Relaxed point defects in Sr7PbO8 (Fm-3m)

Each is one defect in a periodic cell, named by the atoms that it adds and removes. Nearby atoms may have rearranged, and its site needn't be the most stable one. Unless it was free, the lattice is the bulk crystal's, which may come from another functional.

O in place of one Sr atom (O33Pb4Sr27, charge -2), loosely relaxed in r2SCAN:
64
Lattice="0 10.3308 0 -10.3308 0 0 0 0 10.3308" pbc="T T T"
O -7.691 0.008 0.005
Sr -5.15 0.009 0.012
O -2.625 0.018 0.017
Sr -7.81 2.569 0.043
O -7.761 5.141 0.009
Pb -5.155 5.107 0.045
O -2.509 5.123 0.022
Sr -7.759 7.737 0.012
Sr -2.536 7.734 0.01
Pb -10.297 0.111 0.113
Sr -2.474 2.566 0.068
Sr -10.309 5.058 0.09
O -10.286 10.143 2.513
Sr -7.811 0.041 2.566
Sr -2.476 0.068 2.565
O -7.644 2.573 2.573
Sr -5.313 2.572 2.571
O -3.065 2.578 2.577
O -1.58 2.566 2.57
Sr -7.809 5.103 2.58
Sr -2.467 5.083 2.579
O -5.166 5.162 2.572
O -10.283 5.337 2.635
Sr -10.318 7.74 2.573
O -7.713 7.739 2.577
Sr -5.157 7.739 2.572
O -2.585 7.741 2.577
O -5.171 10.314 2.568
Pb -10.305 5.04 5.042
O -7.763 0.013 5.137
Pb -5.154 0.04 5.109
O -2.511 0.023 5.122
Sr -10.31 0.09 5.059
Sr -7.808 2.583 5.105
Sr -2.467 2.582 5.082
O -7.69 5.143 5.14
Sr -5.153 5.132 5.134
O -2.623 5.129 5.126
Sr -7.758 7.745 5.143
Sr -2.537 7.747 5.145
O -5.167 2.573 5.16
O -5.145 7.647 5.151
O -10.314 7.898 5.156
O -10.283 2.631 5.335
O -5.147 5.156 7.648
O -10.314 10.323 7.578
Sr -7.759 0.007 7.733
Sr -2.536 0.003 7.731
Sr -10.317 2.578 7.739
O -7.714 2.574 7.74
Sr -5.157 2.578 7.736
O -2.585 2.571 7.74
Sr -7.758 5.138 7.741
Sr -2.538 5.137 7.743
Sr -10.318 7.744 7.739
O -7.727 7.738 7.742
Sr -5.152 7.741 7.735
O -2.576 7.737 7.743
O -5.147 10.327 7.819
O -10.315 5.162 7.9
O -10.287 2.516 10.144
O -5.17 2.564 10.313
O -10.314 7.578 10.321
O -5.148 7.818 10.322

O in place of one Sr atom (O33Pb4Sr27, charge -4), loosely relaxed in r2SCAN:
64
Lattice="0 10.3308 0 -10.3308 0 0 0 0 10.3308" pbc="T T T"
O -7.54 0.006 0.008
Sr -7.735 2.558 0.046
O -7.719 5.183 0.018
O -2.497 5.165 0.034
O -5.174 7.714 0.002
Sr -7.844 7.803 0.039
Sr -2.486 7.751 0.025
Sr -2.575 2.62 0.117
Sr -10.31 5.033 0.088
Pb -5.207 5.235 0.096
Pb -0.118 0.395 0.39
O -1.199 1.674 1.658
Sr -5.266 2.544 2.549
O -5.246 5.258 2.545
O -5.147 10.317 2.471
Sr -7.738 0.045 2.561
Sr -2.564 0.131 2.623
O -7.639 2.599 2.597
Sr -7.829 5.096 2.589
Sr -2.526 5.12 2.602
O -10.324 5.267 2.639
O -7.693 7.707 2.592
Sr -0.013 7.684 2.572
Sr -5.161 7.787 2.617
O -2.605 7.763 2.595
O -10.068 9.959 2.684
O -3.083 2.886 2.894
Sr -10.312 0.088 5.03
Sr -7.828 2.589 5.094
Sr -2.531 2.602 5.125
Sr -5.152 5.114 5.115
Pb -0.021 5.058 5.058
Sr -7.782 7.749 5.142
O -7.722 0.018 5.184
O -2.498 0.033 5.172
Pb -5.208 0.095 5.229
O -7.679 5.153 5.152
O -2.618 5.205 5.207
O -5.167 7.619 5.182
O -10.328 7.843 5.193
Sr -2.542 7.779 5.152
O -5.247 2.549 5.26
O -10.324 2.637 5.264
O -10.317 10.324 7.482
O -5.17 5.183 7.617
O -5.174 -0.001 7.711
O -7.689 2.591 7.705
Sr -0.008 2.572 7.683
Sr -7.783 5.142 7.748
Sr -5.17 7.731 7.732
O -2.591 7.742 7.74
Sr -7.842 0.037 7.806
Sr -2.489 0.025 7.757
Sr -5.16 2.614 7.788
O -2.601 2.598 7.764
Sr -2.546 5.159 7.78
O 0.001 5.193 7.843
O -7.745 7.753 7.753
Sr -0.001 7.772 7.774
O -10.061 2.688 9.957
O -2.702 10.212 10.215
O -5.149 2.47 10.32
O -10.318 7.485 10.327
Sr -5.125 10.294 10.292

O in place of one Sr atom (O33Pb4Sr27, charge +1, atomic moments summing to 0.9 μB), loosely relaxed in r2SCAN:
64
Lattice="0 10.3308 0 -10.3308 0 0 0 0 10.3308" pbc="T T T"
O -2.465 0.008 0.001
Sr -7.747 2.575 0.036
O -7.858 5.112 0.028
Pb -5.139 5.123 0.047
O -2.474 5.096 0.033
O -10.319 7.453 0.009
Sr -7.77 7.702 0.01
Sr -2.527 7.708 0.018
Sr -2.542 2.561 0.058
Pb -10.308 0.181 0.188
Sr -10.322 4.966 0.301
O -10.283 10.156 2.424
O -1.583 2.551 2.545
O -5.164 10.309 2.532
Sr -7.743 0.036 2.566
Sr -2.542 0.054 2.566
O -7.628 2.579 2.575
Sr -5.305 2.569 2.566
O -3.062 2.578 2.582
Sr -7.77 5.108 2.612
Sr -2.52 5.09 2.612
O -5.159 5.162 2.629
Sr -10.314 7.726 2.56
O -7.729 7.737 2.585
Sr -5.15 7.735 2.572
O -2.563 7.737 2.59
O -10.295 5.305 2.901
Sr -10.311 0.302 4.965
O -7.822 0.032 5.11
O -2.438 0.037 5.094
Pb -5.174 0.058 5.126
Sr -7.768 2.62 5.106
Sr -2.515 2.608 5.093
Pb -10.303 5.137 5.139
O -5.167 2.616 5.164
O -7.914 5.17 5.171
Sr -5.142 5.156 5.161
O -2.383 5.153 5.151
O -10.317 7.418 5.172
O -5.149 7.635 5.16
Sr -7.737 7.764 5.152
Sr -2.56 7.768 5.16
O -10.291 2.899 5.304
O -10.317 5.174 7.421
O -10.31 0.011 7.451
Sr -7.766 0.01 7.71
Sr -2.521 0.012 7.692
Sr -10.314 2.563 7.725
O -7.73 2.586 7.736
Sr -5.151 2.572 7.738
O -2.563 2.586 7.736
O -5.144 5.159 7.653
O -7.739 7.748 7.747
Sr -5.149 7.749 7.746
Sr -7.741 5.154 7.772
Sr -2.557 5.155 7.755
O -2.557 7.75 7.754
Sr -10.312 7.766 7.763
O -5.142 10.329 7.799
O -10.289 2.421 10.156
O -5.157 2.534 10.307
O -5.145 7.803 10.326
O -7.859 10.329 10.33
Sr -5.15 10.314 10.315

O in place of one Sr atom (O33Pb4Sr27, charge -1, atomic moments summing to 0.9 μB), relaxed in r2SCAN:
64
Lattice="0 10.3308 0 -10.3308 0 0 0 0 10.3308" pbc="T T T"
O -7.698 0.004 0.008
Sr -5.15 0.004 0.004
O -2.618 0.019 0.018
Sr -7.794 2.559 0.038
O -7.782 5.13 0.016
Pb -5.156 5.106 0.047
O -2.489 5.117 0.031
O -10.316 7.525 0.002
Sr -7.758 7.733 0.012
Sr -2.543 7.737 0.006
Pb -10.299 0.134 0.132
Sr -2.489 2.56 0.06
Sr -10.308 5.039 0.079
O -10.285 10.137 2.516
Sr -7.795 0.041 2.562
Sr -2.49 0.059 2.558
O -7.633 2.58 2.576
Sr -5.31 2.564 2.565
O -3.065 2.574 2.574
O -1.59 2.569 2.576
Sr -7.79 5.103 2.578
Sr -2.496 5.081 2.58
O -5.167 5.158 2.596
Sr -10.312 7.739 2.555
O -7.716 7.73 2.579
Sr -5.151 7.742 2.561
O -2.573 7.725 2.576
O -5.166 10.311 2.574
O -10.29 5.316 2.775
Sr -10.31 0.087 5.036
O -7.784 0.016 5.132
Pb -5.155 0.044 5.106
O -2.493 0.03 5.116
Sr -7.789 2.576 5.101
Sr -2.498 2.581 5.081
Pb -10.3 5.064 5.066
Sr -5.147 5.146 5.144
O -2.536 5.14 5.138
O -5.148 7.644 5.147
Sr -7.748 7.755 5.142
Sr -2.551 7.759 5.144
O -5.17 2.601 5.159
O -7.785 5.15 5.153
O -10.317 7.795 5.163
O -10.29 2.774 5.319
O -10.315 0 7.523
O -5.152 5.15 7.641
Sr -7.756 0.015 7.736
Sr -2.541 0.003 7.735
Sr -10.312 2.551 7.742
O -7.716 2.581 7.728
Sr -5.151 2.565 7.742
O -2.574 2.574 7.725
O -7.728 7.746 7.742
Sr -5.145 7.741 7.739
O -2.567 7.738 7.741
Sr -7.747 5.146 7.758
Sr -2.556 5.141 7.758
O -10.316 5.163 7.788
Sr -10.315 7.758 7.757
O -5.148 10.321 7.81
O -10.285 2.521 10.139
O -5.165 2.571 10.313
O -5.15 7.811 10.32

O in place of one Sr atom (O33Pb4Sr27, charge -3, atomic moments summing to 0.9 μB), loosely relaxed in r2SCAN:
64
Lattice="0 10.3308 0 -10.3308 0 0 0 0 10.3308" pbc="T T T"
O -7.63 0.022 0.014
Sr -7.756 2.573 0.042
O -7.74 5.177 0.016
O -2.509 5.153 0.022
O -10.325 7.541 -0.001
Sr -2.504 7.749 0.018
Sr -7.824 7.79 0.035
Sr -2.552 2.598 0.107
Sr -10.313 5.054 0.078
Pb -5.19 5.206 0.064
Pb -0.124 0.397 0.405
O -1.168 1.85 1.919
O -5.157 10.305 2.502
Sr -7.743 0.039 2.569
Sr -2.579 0.077 2.609
O -7.621 2.582 2.582
Sr -5.263 2.565 2.565
Sr -7.83 5.088 2.587
Sr -2.509 5.109 2.583
O -5.195 5.2 2.577
O -10.322 5.288 2.633
O -7.699 7.704 2.595
O -2.6 7.733 2.589
Sr -0.004 7.697 2.574
Sr -5.166 7.755 2.596
O -10.124 10.011 2.641
O -2.993 2.706 2.676
Sr -10.314 0.086 5.043
Sr -7.832 2.591 5.092
Sr -2.508 2.583 5.084
Sr -5.156 5.139 5.139
Pb -0.002 5.062 5.063
O -7.737 0.021 5.174
O -2.509 0.019 5.156
Pb -5.191 0.065 5.214
O -5.195 2.581 5.197
O -7.687 5.154 5.151
O -2.623 5.157 5.157
O -5.164 7.649 5.176
Sr -7.78 7.753 5.152
Sr -2.546 7.761 5.156
O 0 7.857 5.182
O -10.324 2.636 5.287
O -10.327 0 7.531
O -5.165 5.177 7.647
O -7.694 2.593 7.71
O -2.59 2.592 7.727
Sr 0.001 2.574 7.7
Sr -7.78 5.149 7.749
Sr -5.171 7.734 7.736
O -2.591 7.746 7.744
O -5.17 10.327 7.744
Sr -7.831 0.032 7.784
Sr -2.506 0.026 7.752
Sr -5.151 2.599 7.757
Sr -2.547 5.153 7.765
O -7.746 7.753 7.755
Sr -0.001 7.775 7.77
O -10.329 5.188 7.855
O -10.147 2.651 10.022
O -5.155 2.51 10.306
O -5.166 7.751 10.325
Sr -5.152 10.323 10.317
O -2.679 10.283 10.285

O in place of one Pb atom (O33Pb3Sr28, charge -2), loosely relaxed in r2SCAN:
64
Lattice="0 10.3308 0 -10.3308 0 0 0 0 10.3308" pbc="T T T"
O -10.314 1.558 0.02
Sr -2.51 2.45 -0.001
Sr -2.53 7.811 0
Sr -0.001 2.455 2.508
O 0 5.158 2.545
Sr 0.001 7.808 2.523
Sr -7.833 10.296 2.492
Sr -2.497 10.295 2.491
Sr -5.168 2.536 2.558
O -2.574 2.55 2.572
O -7.76 2.55 2.57
Sr -7.768 5.131 2.555
O -5.165 5.134 2.627
Sr -2.562 5.132 2.559
O -7.744 7.714 2.585
Sr -5.164 7.737 2.568
O -2.586 7.714 2.588
O -5.167 10.303 2.564
O 0 10.272 2.776
O -10.328 2.492 5.164
Sr -7.765 2.532 5.162
Sr -2.56 2.531 5.164
O -5.164 2.593 5.16
O -7.699 5.132 5.16
Sr -5.167 5.123 5.161
O -2.637 5.13 5.161
Pb -0.001 5.149 5.17
O -5.165 7.647 5.157
O -10.329 7.707 5.163
Sr -7.755 7.737 5.164
Sr -2.574 7.735 5.167
O -7.767 10.301 5.157
Pb -5.17 10.301 5.159
O -2.562 10.3 5.156
Sr 0 10.285 5.162
O 0 10.273 7.549
O -5.163 5.13 7.692
O -7.743 7.719 7.742
Sr -5.164 7.734 7.749
O -2.586 7.715 7.745
Sr -0.002 2.445 7.813
Sr -5.169 2.53 7.764
O -2.574 2.55 7.758
O -7.761 2.554 7.755
Sr -7.764 5.136 7.764
Sr -2.563 5.133 7.76
O -10.328 5.156 7.765
Sr 0.001 7.807 7.798
Sr -7.827 10.299 7.825
O -5.165 10.299 7.766
Sr -2.505 10.295 7.819
Sr -7.815 2.454 10.327
O -5.16 2.493 10.327
O -0.002 3.044 10.318
Pb -5.162 5.148 10.329
O -7.782 5.157 10.324
O -2.558 5.158 10.325
Sr -0.001 5.3 10.324
O -0.002 7.64 10.326
O -5.167 7.708 10.325
Sr -7.805 7.804 10.329
O -7.551 10.271 10.324
Sr -5.163 10.286 10.329
O -2.778 10.275 10.322

O in place of one Pb atom (O33Pb3Sr28, charge -4), relaxed in r2SCAN:
64
Lattice="0 10.3308 0 -10.3308 0 0 0 0 10.3308" pbc="T T T"
Pb -5.121 5.21 0.024
O -9.163 1.172 0.934
Sr -0.004 2.416 2.338
Sr -7.918 10.328 2.336
O -0.022 5.177 2.5
Sr -0.019 7.795 2.517
O -5.152 10.305 2.504
Sr -2.533 10.313 2.514
Sr -5.189 2.531 2.555
O -2.636 2.566 2.574
Sr -7.795 5.141 2.556
Sr -2.556 5.134 2.563
O -5.138 5.188 2.609
O -7.766 7.694 2.57
O -2.626 7.704 2.586
Sr -5.198 7.771 2.565
O -7.592 2.738 2.754
O -0.206 10.122 2.925
Sr -2.553 2.545 5.137
Sr -5.191 5.142 5.142
Sr -7.779 7.774 5.133
Pb -5.203 0.01 5.166
Sr -7.794 2.533 5.152
O -0.017 2.526 5.193
O -5.154 2.61 5.18
Pb -10.323 5.131 5.168
O -7.721 5.174 5.182
O -2.67 5.152 5.156
O -5.172 7.661 5.157
O -0.008 7.716 5.199
Sr -2.566 7.758 5.154
O -7.803 10.31 5.195
O -2.614 10.316 5.197
Sr -0.004 10.327 5.204
O -0.035 10.291 7.61
Sr -5.19 2.55 7.749
O -7.758 2.572 7.72
O -2.653 2.572 7.686
Sr -2.571 5.137 7.748
O -5.163 5.164 7.657
O -0.008 5.211 7.681
O -7.761 7.678 7.685
O -2.608 7.726 7.729
Sr -5.196 7.755 7.748
O -5.116 10.317 7.685
Sr -0.025 2.481 7.844
Sr -7.775 5.141 7.75
Sr -0.006 7.819 7.808
Sr -7.845 10.305 7.846
Sr -2.507 10.327 7.805
O -0.391 3.007 10.083
O -7.321 9.939 10.087
O -5.18 2.448 10.308
Sr -2.617 2.499 10.316
Sr -7.774 2.554 10.298
O -7.884 5.148 10.309
O -2.698 5.24 10.324
Sr -0.047 5.229 10.312
O -5.089 7.635 10.325
O -0.034 7.629 10.301
Sr -7.828 7.71 10.313
Sr -2.495 7.832 10.329
Sr -5.102 10.285 10.315
O -2.7 10.292 10.299

O in place of one Pb atom (O33Pb3Sr28, charge -3, atomic moments summing to 0.9 μB), relaxed in r2SCAN:
64
Lattice="0 10.3308 0 -10.3308 0 0 0 0 10.3308" pbc="T T T"
Pb -5.086 5.242 0.006
O -2.679 5.23 -0.001
Sr -2.48 7.847 -0.001
O -9.287 1.043 0.125
Sr -7.959 0.018 2.275
Sr -10.307 2.37 2.277
O -0.013 5.155 2.545
Sr -0.016 7.792 2.536
O -5.173 10.317 2.545
Sr -2.536 10.316 2.539
Sr -5.183 2.529 2.584
O -7.722 2.602 2.59
O -2.609 2.561 2.58
Sr -7.802 5.14 2.582
Sr -2.552 5.137 2.586
O -5.16 5.17 2.619
O -7.77 7.716 2.585
O -2.602 7.729 2.593
Sr -5.194 7.779 2.583
O -0.081 10.248 2.814
Sr -7.804 2.53 5.149
Sr -5.18 5.145 5.149
Sr -10.313 0.016 5.173
O -7.763 -0.001 5.194
Sr -2.541 2.529 5.154
O -5.186 2.611 5.165
O -0.004 2.567 5.196
O -7.715 5.147 5.163
O -2.658 5.138 5.162
Pb -0.001 5.074 5.165
O -5.19 7.668 5.16
Sr -7.8 7.793 5.159
Sr -2.565 7.764 5.161
O -0.013 7.782 5.166
Pb -5.255 10.326 5.166
O -2.547 10.315 5.168
O -0.062 10.269 7.547
Sr -5.176 2.541 7.744
O -7.731 2.593 7.735
O -2.612 2.564 7.732
Sr -7.791 5.148 7.742
Sr -2.564 5.138 7.741
O -5.163 5.168 7.668
O -7.766 7.712 7.737
O -2.602 7.728 7.734
Sr -5.192 7.768 7.738
O -0.014 5.161 7.75
Sr -0.015 7.801 7.786
O -5.169 10.317 7.751
Sr -2.53 10.315 7.788
Sr -7.924 0.007 7.995
Sr -10.318 2.407 7.997
O -5.178 2.437 10.33
Sr -2.647 2.504 10.322
Sr -7.658 2.674 10.308
O -0.326 2.966 10.307
O -7.891 5.155 10.328
Sr -0.056 5.234 10.322
O -5.098 7.65 10.328
O -0.013 7.61 10.324
Sr -7.823 7.686 10.326
O -7.363 10.006 10.306
Sr -5.096 10.273 10.322
O -2.72 10.313 10.327

Sr in place of one O atom (O31Pb4Sr29, charge +2), relaxed in r2SCAN:
64
Lattice="0 10.3308 0 -10.3308 0 0 0 0 10.3308" pbc="T T T"
Sr -5.177 0 0.019
O -5.157 2.579 0.034
Sr -2.599 2.551 0.044
Sr -7.692 2.713 0.039
Pb -5.005 5.099 0.028
O -2.629 5.145 0.02
Sr -0.045 5.162 0.041
O -0.001 7.568 0.031
O -5.115 7.824 0.025
Sr -2.543 7.819 0.002
O -7.882 5.091 0.06
O -10.308 2.728 0.196
Sr -7.463 7.374 0.216
Pb -0.014 0.508 0.521
Sr -2.599 0.032 2.549
O -5.15 0.035 2.597
O -7.712 2.614 2.618
Sr -5.133 2.624 2.619
O -2.563 2.609 2.618
Sr -2.59 5.187 2.597
O -7.691 7.748 2.605
Sr -10.306 7.789 2.558
Sr -5.097 7.768 2.608
O -2.556 7.777 2.572
Sr -7.686 0.037 2.723
O -10.309 0.192 2.736
Sr -10.321 2.729 2.734
Sr -7.701 5.147 2.669
O -10.321 5.215 2.676
O -5.135 5.194 2.661
O -0.022 7.899 5.036
Pb -5.002 0.021 5.101
O -2.64 0.021 5.137
O -7.901 0.054 5.097
Sr -7.707 2.664 5.15
Pb -0.023 5.077 5.074
Sr -2.623 7.772 5.09
Sr -0.05 0.04 5.168
O -5.137 2.647 5.193
Sr -2.591 2.602 5.197
O -10.324 2.673 5.218
O -7.665 5.183 5.188
Sr -5.142 5.192 5.206
O -2.574 5.181 5.179
O -5.145 7.733 5.162
Sr -7.743 7.755 5.15
Sr -0.261 7.299 7.305
Sr -7.449 0.213 7.371
O -0.016 0.029 7.572
O -5.147 5.163 7.747
O -2.577 7.705 7.715
O -5.113 0.025 7.842
Sr -10.305 2.552 7.79
O -7.689 2.599 7.752
Sr -5.094 2.611 7.77
O -2.555 2.564 7.786
Sr -7.743 5.146 7.758
Sr -2.623 5.08 7.772
O -7.743 7.754 7.757
Sr -5.128 7.76 7.759
Sr -2.55 10.321 7.817
O -0.019 5.031 7.904
Sr -9.251 9.028 9.021
O -2.875 0.004 10.329

Sr in place of one O atom (O31Pb4Sr29, charge +4), loosely relaxed in r2SCAN:
64
Lattice="0 10.3308 0 -10.3308 0 0 0 0 10.3308" pbc="T T T"
O -5.174 2.628 0.047
Sr -7.741 2.696 0.027
Sr -2.631 2.708 0.043
O -7.935 4.97 0.025
O -2.653 5.197 0.012
Sr -0.052 5.174 0.004
Sr -2.525 7.751 0.004
O -5.09 8.002 0.037
Sr -4.909 0.08 0.083
O -2.46 0.136 0.139
O -0.128 2.648 0.162
Sr -7.35 7.172 0.194
Pb -0.299 0.447 0.451
Sr -10.325 7.749 2.547
O -7.731 7.787 2.499
O -5.179 0.047 2.632
O -7.768 2.559 2.56
O -2.604 2.613 2.615
Sr -2.609 5.203 2.631
O -0.017 5.223 2.589
Sr -5.108 7.753 2.608
O -2.566 7.796 2.559
Sr -7.743 0.026 2.701
Sr -2.634 0.041 2.713
O -0.13 0.156 2.651
Sr -5.161 2.659 2.66
Sr -0.045 2.728 2.734
Sr -7.754 5.116 2.679
O -5.188 5.206 2.661
O -7.93 0.02 4.976
Sr -7.757 2.673 5.118
Pb -0.069 5.122 5.121
Sr -7.756 7.716 5.125
Sr -2.605 7.737 5.124
O -0.017 7.822 5.069
Pb -5.011 10.323 5.057
O -2.65 0.015 5.202
Sr -0.05 0 5.175
O -5.187 2.644 5.208
Sr -2.608 2.633 5.205
O -0.016 2.579 5.229
O -7.695 5.172 5.178
Sr -5.175 5.201 5.209
O -2.615 5.186 5.186
O -5.154 7.772 5.159
Sr -7.36 0.188 7.183
Sr -0.187 7.467 7.47
Sr -7.758 5.121 7.721
Sr -2.599 5.118 7.735
O -2.575 7.74 7.744
O -10.204 10.214 7.66
Sr -10.325 2.544 7.755
O -7.733 2.499 7.789
Sr -5.108 2.601 7.756
O -2.565 2.552 7.799
O -0.015 5.065 7.829
O -5.151 5.153 7.789
O -7.699 7.761 7.771
Sr -5.115 7.78 7.779
Sr -2.523 10.327 7.755
O -5.093 0.034 8.005
Sr -8.895 9.161 9.175
O -10.218 7.655 10.224
Pb -5.008 5.052 10.316

Sr in place of one O atom (O31Pb4Sr29, charge -2, atomic moments summing to 0.9 μB), relaxed in r2SCAN:
64
Lattice="0 10.3308 0 -10.3308 0 0 0 0 10.3308" pbc="T T T"
Sr -5.214 0.043 0.01
Sr -2.412 2.468 0.048
Sr -7.857 2.618 0.027
O -5.155 2.639 0.019
Pb -5.005 5.082 0.038
O -2.582 5.175 0.026
Sr -0.028 5.178 0.011
Sr -2.411 7.944 0.015
O -7.8 5.081 0.054
O -5.1 7.821 0.077
Sr -7.539 7.422 0.165
Pb -0.067 0.32 0.936
O -5.285 0.132 2.459
O -10.309 5.231 2.492
Sr -2.599 0.049 2.607
Sr -5.141 2.629 2.596
Sr -7.718 5.156 2.649
O -5.127 5.222 2.645
Sr -2.558 5.209 2.582
O -7.661 7.698 2.627
O -2.534 7.736 2.568
Sr -10.289 7.806 2.555
Sr -5.086 7.788 2.598
Sr -7.767 0.027 2.71
Sr -10.321 2.719 2.719
O -7.71 2.674 2.651
O -2.596 2.676 2.663
O -0.032 10.241 3.096
Pb -4.906 10.162 4.957
Sr -7.676 2.623 5.132
Pb -0.016 5.115 5.13
O -0.021 7.743 5.123
Sr -2.591 7.788 5.121
O -7.937 10.282 5.081
O -10.296 2.594 5.189
Sr -2.593 2.612 5.199
O -5.122 2.777 5.173
O -7.666 5.161 5.212
Sr -5.128 5.209 5.193
O -2.585 5.223 5.197
Sr -7.758 7.729 5.167
Sr -0.03 0.01 5.323
O -2.517 0.119 5.29
O -5.232 7.647 5.308
Sr -7.236 0.169 7.264
Sr -0.144 7.464 7.524
O -10.326 5.108 7.619
O -0.098 0.086 7.683
Sr -10.293 2.567 7.723
O -7.647 2.581 7.699
O -5.133 5.152 7.738
O -2.572 7.718 7.721
Sr -2.556 0.027 7.841
Sr -5.06 2.601 7.777
O -2.569 2.63 7.754
Sr -7.721 5.136 7.772
Sr -2.59 5.132 7.798
O -7.73 7.785 7.77
Sr -5.11 7.755 7.846
O -5 10.308 7.865
Sr -9.117 9.392 9.142
O -10.291 2.917 10.042
O -10.168 7.466 9.962
O -2.956 0.032 10.264

Sr in place of one O atom (O31Pb4Sr29, charge -4), loosely relaxed in r2SCAN:
64
Lattice="0 10.3308 0 -10.3308 0 0 0 0 10.3308" pbc="T T T"
Sr -2.487 2.49 0.009
Pb -5.088 5.129 0.001
O -2.667 5.108 0
Sr -0.044 5.204 0.01
O -5.179 7.718 0.009
Sr -2.6 7.721 0.012
Sr -7.53 10.319 0.001
O -0.095 2.933 0.115
O -2.808 10.12 0.201
Sr -10.306 7.913 2.408
Sr -10.301 2.48 2.514
Sr -5.201 2.552 2.556
O -2.614 2.578 2.607
Sr -7.779 5.173 2.574
O -5.148 5.161 2.636
Sr -2.555 5.151 2.584
O -0.006 5.193 2.608
O -7.734 7.677 2.647
O -2.618 7.701 2.623
Sr -5.2 7.773 2.559
O -5.181 10.321 2.603
Sr -2.6 10.309 2.601
Sr -7.793 0.021 2.723
O -7.733 2.669 2.668
O -0.223 0.005 2.831
O -7.899 0.006 5.144
Pb -10.316 5.211 5.119
O -7.699 5.176 5.148
Sr -7.783 7.75 5.147
O -0.011 7.718 5.13
Sr -0.046 10.318 5.129
O -0.008 2.53 5.175
Sr -7.775 2.593 5.163
O -5.141 2.63 5.167
Sr -2.554 2.577 5.175
Sr -5.174 5.156 5.164
O -2.65 5.16 5.163
O -5.152 7.683 5.168
Sr -2.56 7.739 5.173
Pb -5.086 10.319 5.192
O -2.669 10.324 5.216
O -0.098 10.199 7.397
O -7.722 2.675 7.647
Sr -7.779 10.328 7.591
O -2.604 2.594 7.735
Sr -7.775 5.161 7.732
O -5.141 5.158 7.694
Sr -2.554 5.155 7.747
O -7.729 7.658 7.651
O -2.612 7.72 7.745
O -5.084 0 7.752
Sr -10.303 2.508 7.807
Sr -5.19 2.554 7.772
O -0.007 5.141 7.793
Sr -10.297 7.802 7.844
Sr -5.196 7.77 7.779
Sr -2.489 10.317 7.84
Pb -10.281 0.243 10.089
Sr -4.955 0.016 10.304
O -5.082 2.57 10.324
Sr -7.773 2.734 10.328
O -7.894 5.181 10.318
O -0.223 7.502 10.317
Sr -7.79 7.603 10.3

Sr in place of one O atom (O31Pb4Sr29, charge +3, atomic moments summing to 0.3 μB), loosely relaxed in r2SCAN:
64
Lattice="0 10.3308 0 -10.3308 0 0 0 0 10.3308" pbc="T T T"
Sr -5.03 0.037 0.043
O -5.173 2.619 0.04
Sr -7.728 2.671 0.02
Sr -2.649 2.696 0.036
O -7.896 5.021 0.035
O -2.634 5.199 0.017
Sr -0.032 5.157 0.019
Sr -2.524 7.765 0.006
O -5.05 7.913 0.039
O -2.568 0.14 0.142
O -0.119 2.638 0.157
Sr -7.371 7.275 0.22
Pb -0.338 0.423 0.429
O -5.175 0.038 2.626
O -0.122 0.152 2.642
O -7.76 2.575 2.578
Sr -5.168 2.645 2.645
O -2.598 2.612 2.615
Sr -2.6 5.193 2.626
O -0.01 5.213 2.611
O -7.714 7.747 2.568
Sr -10.316 7.756 2.551
Sr -5.101 7.753 2.626
O -2.56 7.783 2.575
Sr -7.727 0.017 2.674
Sr -2.651 0.032 2.698
Sr -0.024 2.711 2.715
Sr -7.738 5.123 2.671
O -5.167 5.199 2.659
O -7.902 0.029 5.024
Pb -5.024 0 5.08
Sr -7.741 2.666 5.126
Pb -0.04 5.108 5.109
Sr -7.748 7.736 5.143
Sr -2.606 7.741 5.12
O -0.018 7.835 5.066
O -2.636 0.015 5.201
Sr -0.034 0.013 5.162
O -5.166 2.645 5.203
Sr -2.598 2.624 5.197
O -0.009 2.602 5.215
O -7.68 5.177 5.182
Sr -5.158 5.193 5.2
O -2.598 5.182 5.186
O -5.143 7.755 5.169
Sr -7.367 0.216 7.275
Sr -0.201 7.434 7.437
O -10.267 10.274 7.618
Sr -7.748 5.138 7.739
Sr -2.602 5.115 7.745
O -2.57 7.73 7.734
Sr -2.525 0.001 7.768
Sr -10.317 2.549 7.758
O -7.716 2.563 7.751
Sr -5.101 2.622 7.759
O -2.56 2.571 7.786
O -0.015 5.063 7.845
O -5.141 5.164 7.768
O -7.697 7.762 7.769
Sr -5.111 7.773 7.776
O -5.049 0.036 7.919
Sr -9.007 9.131 9.132
Pb -5.025 5.078 10.329
O -10.267 7.615 10.282

Sr in place of one O atom (O31Pb4Sr29, charge +1, atomic moments summing to 0.4 μB), loosely relaxed in r2SCAN:
64
Lattice="0 10.3308 0 -10.3308 0 0 0 0 10.3308" pbc="T T T"
O -5.152 2.549 0.032
Sr -7.735 2.657 0.024
O -7.845 5.078 0.038
Pb -5.01 5.088 0.034
O -2.611 5.139 0.021
Sr -0.026 5.194 0.031
O -0.002 7.605 0.008
O -5.088 7.76 0.029
Sr -2.608 2.563 0.056
O -10.251 2.826 0.08
Sr -7.437 7.368 0.191
Pb -0.247 0.607 0.618
O -5.154 0.033 2.55
Sr -2.613 0.051 2.57
O -7.736 2.609 2.615
Sr -5.155 2.611 2.613
O -5.152 5.198 2.634
Sr -2.59 5.202 2.601
O 0 5.216 2.644
O -7.69 7.725 2.596
Sr -10.304 7.813 2.555
Sr -5.096 7.778 2.612
O -2.557 7.788 2.585
Sr -7.733 0.019 2.662
O -2.623 2.669 2.676
Sr -0.018 2.726 2.731
Sr -7.727 5.136 2.655
O -10.249 0.071 2.832
O -7.849 0.036 5.084
Pb -5.007 0.024 5.097
O -2.61 0.021 5.142
Sr -7.727 2.652 5.141
Pb -0.029 5.106 5.109
Sr -7.741 7.755 5.147
Sr -2.605 7.764 5.112
O -0.015 7.84 5.08
Sr -0.028 0.025 5.198
O -5.153 2.631 5.198
Sr -2.59 2.601 5.207
O 0 2.635 5.22
O -7.655 5.182 5.183
Sr -5.141 5.176 5.185
O -2.58 5.18 5.18
O -5.148 7.709 5.169
Sr -7.437 0.187 7.372
Sr -0.188 7.409 7.417
O -10.329 0.004 7.611
O -7.69 2.589 7.733
O -5.147 5.168 7.716
O -2.577 7.695 7.699
O -5.088 0.027 7.756
Sr -10.304 2.549 7.818
Sr -5.097 2.613 7.776
O -2.557 2.58 7.794
Sr -7.738 5.141 7.754
Sr -2.605 5.108 7.767
O -0.012 5.074 7.848
O -7.765 7.766 7.774
Sr -5.131 7.755 7.758
Sr -2.541 10.324 7.797
Sr -9.188 9.173 9.177
O -2.874 10.229 10.225
Sr -2.541 7.794 10.328
Sr -5.168 10.318 10.324
